Relaxed crystal structures

Na2MgCo3O8 (C2/m), relaxed in r2SCAN+U:
{"group": "C2/m", "cell": {"a": 9.833, "b": 5.734, "c": 6.37, "beta": 120.98}, "sites": [["Na", "2a", 0, 0, 0], ["Na", "2b", 0, 0.5, 0], ["Mg", "2c", 0, 0, 0.5], ["Co", "2d", 0, 0.5, 0.5], ["Co", "4f", 0.25, 0.25, 0.5], ["O", "4i", 0.2374, 0, 0.6754], ["O", "4i", 0.2717, 0, 0.3178], ["O", "8j", 0.0296, 0.2668, 0.3205]]}

Na2CoO3 (Cmc21), relaxed in r2SCAN+U:
{"group": "Cmc2_1", "cell": {"a": 10.685, "b": 6.238, "c": 5.049}, "sites": [["Na", "8b", 0.1635, 0.3319, 0.01], ["Co", "4a", 0, 0.1635, 0.5462], ["O", "8b", 0.1379, 0.3042, 0.477], ["O", "4a", 0, 0.1038, 0.8997]]}

Mg3CoO4 (Pm-3m), relaxed in r2SCAN+U:
{"group": "Pm-3m", "cell": {"a": 4.219}, "sites": [["Co", "1a", 0, 0, 0], ["Mg", "3c", 0, 0.5, 0.5], ["O", "3d", 0.5, 0, 0], ["O", "1b", 0.5, 0.5, 0.5]]}

Na4MgCo2O7 (C2), relaxed in r2SCAN+U:
{"group": "C2", "cell": {"a": 11.124, "b": 4.905, "c": 7.049, "beta": 95.07}, "sites": [["Mg", "2a", 0, 0, 0], ["Na", "4c", 0.1377, 0.9989, 0.4462], ["Na", "4c", 0.2888, -0.0072, 0.8646], ["Co", "4c", 0.4324, 0.9917, 0.2808], ["O", "2b", 0, 0.6579, 0.5], ["O", "4c", 0.3865, 0.2495, 0.1084], ["O", "4c", 0.5445, 0.7586, 0.208], ["O", "4c", 0.3022, 0.8147, 0.33]]}

Mg3CoO4 (Pm-3m), relaxed in PBE+U:
{"group": "Pm-3m", "cell": {"a": 4.267}, "sites": [["Co", "1a", 0, 0, 0], ["Mg", "3c", 0, 0.5, 0.5], ["O", "3d", 0.5, 0, 0], ["O", "1b", 0.5, 0.5, 0.5]]}

Mg3CoO4 (I4/mmm), relaxed in r2SCAN+U:
{"group": "I4/mmm", "cell": {"a": 4.217, "c": 8.444}, "sites": [["Co", "2a", 0, 0, 0], ["Mg", "2b", 0, 0, 0.5], ["Mg", "4d", 0, 0.5, 0.25], ["O", "4c", 0, 0.5, 0], ["O", "4e", 0, 0, 0.2541]]}
